Relaxed crystal structures

BeSc2Te4 (Fd-3m), relaxed in r2SCAN+rVV10:
{"group": "Fd-3m", "origin": 2, "cell": {"a": 11.561}, "sites": [["Be", "8a", 0.125, 0.125, 0.125], ["Sc", "16d", 0.5, 0.5, 0.5], ["Te", "32e", 0.2485, 0.2485, 0.2485]]}

ScAl2AsTe3 (P3m1), relaxed in r2SCAN+rVV10:
{"group": "P3m1", "cell": {"a": 4.113, "c": 13.648}, "sites": [["Te", "1a", 0, 0, 0], ["Sc", "1b", "1/3", "2/3", 0.1151], ["Te", "1c", "2/3", "1/3", 0.2434], ["Al", "1c", "2/3", "1/3", 0.4314], ["As", "1a", 0, 0, 0.4888], ["Al", "1a", 0, 0, 0.6662], ["Te", "1b", "1/3", "2/3", 0.7544]]}

YCd2Sc3Te8 (R-3m), relaxed in r2SCAN+rVV10:
{"group": "R-3m", "cell": {"a": 8.613, "c": 21.235}, "sites": [["Y", "3a", 0, 0, 0], ["Sc", "9d", 0.5, 0, 0.5], ["Cd", "6c", 0, 0, 0.3736], ["Te", "6c", 0, 0, 0.2412], ["Te", "18h", 0.159, 0.841, 0.0899]]}

YCdScTe4 (Imma), relaxed in r2SCAN+rVV10:
{"group": "Imma", "cell": {"a": 8.721, "b": 8.689, "c": 12.324}, "sites": [["Sc", "4a", 0, 0, 0], ["Y", "4d", 0.25, 0.25, 0.75], ["Cd", "4e", 0, 0.25, 0.3772], ["Te", "8h", 0, 0.9942, 0.2376], ["Te", "8i", 0.229, 0.25, 0.9982]]}

Nd2CdTe4 (Fd-3m), relaxed in r2SCAN:
{"group": "Fd-3m", "origin": 2, "cell": {"a": 12.864}, "sites": [["Cd", "8a", 0.125, 0.125, 0.125], ["Nd", "16d", 0.5, 0.5, 0.5], ["Te", "32e", 0.2533, 0.2533, 0.2533]]}

Tb2CdTe4 (Fd-3m), relaxed in r2SCAN:
{"group": "Fd-3m", "origin": 2, "cell": {"a": 12.614}, "sites": [["Cd", "8a", 0.125, 0.125, 0.125], ["Tb", "16d", 0.5, 0.5, 0.5], ["Te", "32e", 0.2552, 0.2552, 0.2552]]}

Tb2CdTe4 (Fd-3m), relaxed in r2SCAN+rVV10:
{"group": "Fd-3m", "origin": 2, "cell": {"a": 12.542}, "sites": [["Cd", "8a", 0.125, 0.125, 0.125], ["Tb", "16d", 0.5, 0.5, 0.5], ["Te", "32e", 0.2549, 0.2549, 0.2549]]}
